Relaxed structures from a DFT study of SiMe3Cl adsorbed on amorphous SiO2 with 4.1 Si-CH3 per nm²

They can include metastable forms and reference structures, such as a clean host or a free molecule. Learned potentials proposed many of the starting structures, and made any amorphous part.

A slab (C9ClH33O54Si30), relaxed in r2SCAN+rVV10 with the first 34 atoms held:
127
Lattice="12.0481 0 0 -0.1842 12.0409 0 0 0 32" pbc="T T F"
H 6.495 8.504 5
H 1.397 2.37 5.221
H 5.891 4.253 5.189
H 11.44 11.547 5.236
O 0.269 11.591 5.618
O 0.771 2.226 5.933
O 8.161 3.645 6.092
H 10.633 4.226 6.212
Si 6.606 3.958 6.436
Si 6.571 8.685 6.449
Si 0.771 0.764 6.654
O 7.192 10.182 6.744
H 2.94 4.14 6.884
Si 9.444 3.98 7.027
O 5.941 2.668 7.147
O 7.549 7.546 7.092
O 5.076 8.57 7.086
O 2.237 0.405 7.21
O 6.488 5.182 7.481
O 9.145 0.083 7.704
O 11.695 0.874 7.784
O 9.067 5.368 7.81
O 3.884 10.753 7.875
O 9.703 2.679 7.951
Si 7.654 6.183 7.968
Si 7.948 10.878 8
Si 3.326 0.06 8.346
Si 10.2 1.178 8.301
Si 4.285 9.267 8.312
O 8.806 9.659 8.647
O 2.967 8.441 8.835
O 6.863 11.426 9.101
O 5.329 9.28 9.562
O 2.308 11.819 9.685
Si 2.996 4.308 8.335
O 2.997 5.902 8.477
O 4.47 1.164 8.66
Si 5.356 2.519 8.665
O 4.363 3.742 8.986
O 1.775 3.64 9.172
O 7.333 6.456 9.528
Si 2.854 7.03 9.594
O 6.516 2.631 9.81
O 10.337 1.085 9.901
Si 9.224 9.486 10.203
O 1.427 6.812 10.339
O 10.707 10.044 10.431
O 11.712 3.269 10.593
O 4.15 7.031 10.584
Si 1.282 3.342 10.689
O 9.046 7.976 10.717
Si 7.106 11.459 10.711
O 9.024 3.14 10.825
Si 10.444 2.327 10.938
Si 4.987 8.398 10.918
Si 7.573 2.413 11.021
Si 7.709 7.087 10.965
Si 2.026 0.321 11.128
O 7.924 0.846 11.053
O 8.206 10.36 11.093
O 1.98 1.955 11.205
O 0.339 11.859 11.356
O 6.43 7.961 11.513
O 1.659 4.594 11.689
Si 11.464 10.604 11.741
Si 1.177 6.158 11.809
O 5.888 11.235 11.751
O 3.984 9.251 11.858
O 8.07 5.989 12.07
O 0.349 9.36 12.181
O 2.794 11.661 12.241
O 10.743 1.756 12.41
O 11.726 6.21 12.439
O 7.049 2.73 12.53
O 1.959 7.205 12.799
Si 3.385 10.309 12.932
O 10.416 11.176 12.856
H 10.41 4.326 13.125
H 8.949 3.431 13.28
Si 1.169 8.553 13.323
Si 5.989 11.211 13.413
Si 10.303 0.631 13.492
Si 8.576 5.829 13.623
C 9.504 4.236 13.725
H 8.299 10.326 13.7
O 8.736 0.942 13.803
H 7.06 9.084 13.756
O 6.191 0.696 13.937
Si 7.351 1.817 13.886
H 3.577 2.438 13.917
O 2.269 9.589 13.866
Si 11.33 6.653 14
O 9.735 6.946 14.005
O 4.556 10.684 13.952
H 1.912 2.984 14.14
C 7.299 10.103 14.061
H 2.322 1.264 14.272
O 0.059 8.051 14.381
C 2.664 2.277 14.497
H 6.306 5.398 14.462
H 6.744 7.096 14.618
H 9.791 3.962 14.738
C 7.119 6.076 14.727
H 0.272 0.564 14.882
H 11.962 4.392 14.855
C 11.265 0.784 15.048
C -0.067 5.418 15.219
H 7.294 10.141 15.153
H 0.971 5.677 15.445
H 11.187 1.79 15.465
C 7.207 2.746 15.462
H 6.221 3.206 15.545
H 7.952 3.516 15.631
H 10.891 0.078 15.793
H 7.36 5.924 15.781
H 5.017 1.026 16.214
H 11.426 5.46 16.159
H 7.289 2.012 16.268
Si 3.007 2.461 16.312
Cl 3.909 4.335 16.555
H 3.65 0.185 16.93
C 4.177 1.143 16.898
H 0.785 3.275 17.047
H 0.955 1.534 17.323
C 1.476 2.493 17.368
H 4.559 1.354 17.899
H 1.741 2.686 18.41

A slab (C9ClH33O54Si30), relaxed in r2SCAN+rVV10 with the first 34 atoms held:
127
Lattice="12.0481 0 0 -0.1842 12.0409 0 0 0 32" pbc="T T F"
H 6.495 8.504 5
H 1.397 2.37 5.221
H 5.891 4.253 5.189
H 11.44 11.547 5.236
O 0.269 11.591 5.618
O 0.771 2.226 5.933
O 8.161 3.645 6.092
H 10.633 4.226 6.212
Si 6.606 3.958 6.436
Si 6.571 8.685 6.449
Si 0.771 0.764 6.654
O 7.192 10.182 6.744
H 2.94 4.14 6.884
Si 9.444 3.98 7.027
O 5.941 2.668 7.147
O 7.549 7.546 7.092
O 5.076 8.57 7.086
O 2.237 0.405 7.21
O 6.488 5.182 7.481
O 9.145 0.083 7.704
O 11.695 0.874 7.784
O 9.067 5.368 7.81
O 3.884 10.753 7.875
O 9.703 2.679 7.951
Si 7.654 6.183 7.968
Si 7.948 10.878 8
Si 3.326 0.06 8.346
Si 10.2 1.178 8.301
Si 4.285 9.267 8.312
O 8.806 9.659 8.647
O 2.967 8.441 8.835
O 6.863 11.426 9.101
O 5.329 9.28 9.562
O 2.308 11.819 9.685
Si 2.997 4.306 8.335
O 2.991 5.9 8.48
O 4.469 1.165 8.659
Si 5.356 2.519 8.665
O 4.366 3.745 8.985
O 1.78 3.63 9.173
O 7.332 6.454 9.528
Si 2.85 7.031 9.595
O 6.515 2.625 9.81
O 10.336 1.087 9.9
Si 9.225 9.485 10.203
O 1.424 6.815 10.34
O 10.706 10.044 10.434
O 11.711 3.273 10.586
O 4.148 7.031 10.584
Si 1.282 3.341 10.691
O 9.046 7.974 10.715
Si 7.107 11.457 10.711
O 9.019 3.143 10.82
Si 10.442 2.334 10.933
Si 4.986 8.397 10.916
Si 7.573 2.409 11.02
Si 7.71 7.086 10.964
Si 2.026 0.32 11.131
O 7.928 0.842 11.055
O 8.204 10.355 11.092
O 1.976 1.954 11.217
O 0.34 11.856 11.358
O 6.428 7.958 11.512
O 1.661 4.595 11.685
Si 11.46 10.606 11.746
Si 1.175 6.157 11.81
O 5.889 11.233 11.751
O 3.983 9.253 11.854
O 8.071 5.99 12.072
O 0.341 9.36 12.193
O 2.797 11.666 12.247
O 10.737 1.766 12.404
O 11.727 6.207 12.445
O 7.045 2.72 12.529
O 1.961 7.204 12.798
Si 3.385 10.309 12.931
O 10.41 11.187 12.855
H 10.407 4.319 13.154
H 8.934 3.442 13.282
Si 1.167 8.55 13.326
Si 5.998 11.196 13.411
Si 10.312 0.645 13.495
Si 8.58 5.838 13.624
C 9.492 4.238 13.741
H 7.092 9.073 13.715
H 8.311 10.334 13.707
O 8.747 0.957 13.823
O 6.207 0.677 13.947
Si 7.351 1.813 13.886
O 2.272 9.584 13.864
Si 11.334 6.644 14.01
O 9.74 6.952 14.004
C 7.311 10.088 14.05
O 4.563 10.674 13.95
H 2.217 2.053 14.335
H 3.938 1.659 14.401
O 0.067 8.042 14.39
H 6.31 5.418 14.461
H 6.744 7.12 14.594
C 7.119 6.103 14.723
H 0.33 0.68 14.771
H 9.764 3.957 14.756
H -0.024 4.387 14.837
C 3.129 2.178 14.923
H 3.36 3.246 14.943
C 11.322 0.811 15.013
H 7.293 10.1 15.142
C -0.078 5.402 15.227
C 7.16 2.761 15.447
H 11.209 1.789 15.482
H 6.13 3.116 15.523
H 0.931 5.701 15.518
H 7.824 3.606 15.583
H 11.058 0.05 15.751
H 7.36 5.97 15.779
H 11.37 5.38 16.139
H 1.475 11.47 16.124
H 3.207 11.174 16.238
H 7.324 2.063 16.271
Si 2.938 1.506 16.646
C 2.375 11.729 16.681
H 5.284 1.282 17.342
Cl 1.34 2.532 17.526
C 4.426 1.851 17.708
H 4.693 2.909 17.712
H 2.245 11.386 17.709
H 4.234 1.547 18.739

A slab (C9ClH33O54Si30), relaxed in r2SCAN+rVV10 with the first 34 atoms held:
127
Lattice="12.0481 0 0 -0.1842 12.0409 0 0 0 32" pbc="T T F"
H 6.495 8.504 5
H 1.397 2.37 5.221
H 5.891 4.253 5.189
H 11.44 11.547 5.236
O 0.269 11.591 5.618
O 0.771 2.226 5.933
O 8.161 3.645 6.092
H 10.633 4.226 6.212
Si 6.606 3.958 6.436
Si 6.571 8.685 6.449
Si 0.771 0.764 6.654
O 7.192 10.182 6.744
H 2.94 4.14 6.884
Si 9.444 3.98 7.027
O 5.941 2.668 7.147
O 7.549 7.546 7.092
O 5.076 8.57 7.086
O 2.237 0.405 7.21
O 6.488 5.182 7.481
O 9.145 0.083 7.704
O 11.695 0.874 7.784
O 9.067 5.368 7.81
O 3.884 10.753 7.875
O 9.703 2.679 7.951
Si 7.654 6.183 7.968
Si 7.948 10.878 8
Si 3.326 0.06 8.346
Si 10.2 1.178 8.301
Si 4.285 9.267 8.312
O 8.806 9.659 8.647
O 2.967 8.441 8.835
O 6.863 11.426 9.101
O 5.329 9.28 9.562
O 2.308 11.819 9.685
Si 2.997 4.306 8.336
O 2.991 5.9 8.481
O 4.469 1.165 8.659
Si 5.356 2.518 8.665
O 4.366 3.745 8.985
O 1.78 3.631 9.174
O 7.332 6.454 9.528
Si 2.85 7.031 9.596
O 6.515 2.625 9.81
O 10.337 1.087 9.9
Si 9.225 9.485 10.203
O 1.424 6.816 10.341
O 10.707 10.043 10.431
O 11.711 3.273 10.587
O 4.147 7.032 10.585
Si 1.282 3.342 10.691
O 9.046 7.974 10.715
Si 7.108 11.457 10.711
O 9.019 3.143 10.819
Si 10.442 2.334 10.933
Si 4.986 8.398 10.917
Si 7.574 2.409 11.02
Si 7.709 7.086 10.964
Si 2.026 0.321 11.13
O 7.929 0.842 11.055
O 8.204 10.355 11.092
O 1.975 1.956 11.217
O 0.34 11.857 11.356
O 6.428 7.959 11.513
O 1.659 4.596 11.686
Si 11.461 10.605 11.743
Si 1.174 6.159 11.81
O 5.89 11.234 11.751
O 3.982 9.255 11.855
O 8.07 5.989 12.071
O 0.344 9.361 12.188
O 2.796 11.668 12.248
O 10.737 1.765 12.403
O 11.725 6.211 12.442
O 7.048 2.72 12.53
O 1.959 7.205 12.8
Si 3.385 10.312 12.932
O 10.409 11.184 12.85
H 10.409 4.321 13.148
H 8.939 3.439 13.285
Si 1.167 8.552 13.325
Si 5.998 11.198 13.412
Si 10.314 0.641 13.492
Si 8.58 5.836 13.623
C 9.496 4.238 13.739
H 7.087 9.074 13.721
H 8.31 10.332 13.706
O 8.75 0.953 13.824
O 6.207 0.679 13.947
Si 7.355 1.811 13.887
O 2.271 9.587 13.865
Si 11.331 6.649 14.007
O 9.737 6.952 14.003
O 4.563 10.675 13.951
C 7.309 10.089 14.051
H 2.224 2.166 14.318
H 3.953 1.828 14.411
O 0.062 8.048 14.386
H 6.312 5.408 14.458
H 6.738 7.111 14.593
C 7.117 6.095 14.721
H 0.34 0.672 14.752
H 9.773 3.961 14.754
H -0.025 4.392 14.837
C 3.125 2.337 14.913
H 3.323 3.411 14.906
C 11.333 0.801 15.005
H 7.293 10.104 15.144
C -0.075 5.409 15.223
C 7.171 2.758 15.45
H 11.224 1.778 15.479
H 6.146 3.127 15.527
H 0.936 5.706 15.507
H 7.847 3.593 15.592
H 11.076 0.037 15.742
H 7.359 5.963 15.777
H 11.379 5.391 16.14
H 1.57 11.599 16.149
H 7.324 2.052 16.269
H 3.314 11.384 16.26
Si 2.931 1.695 16.648
C 2.459 11.903 16.702
H 5.262 1.593 17.437
Cl 1.265 2.653 17.478
C 4.369 2.143 17.74
H 4.595 3.21 17.703
H 2.346 11.561 17.733
H 4.147 1.882 18.777
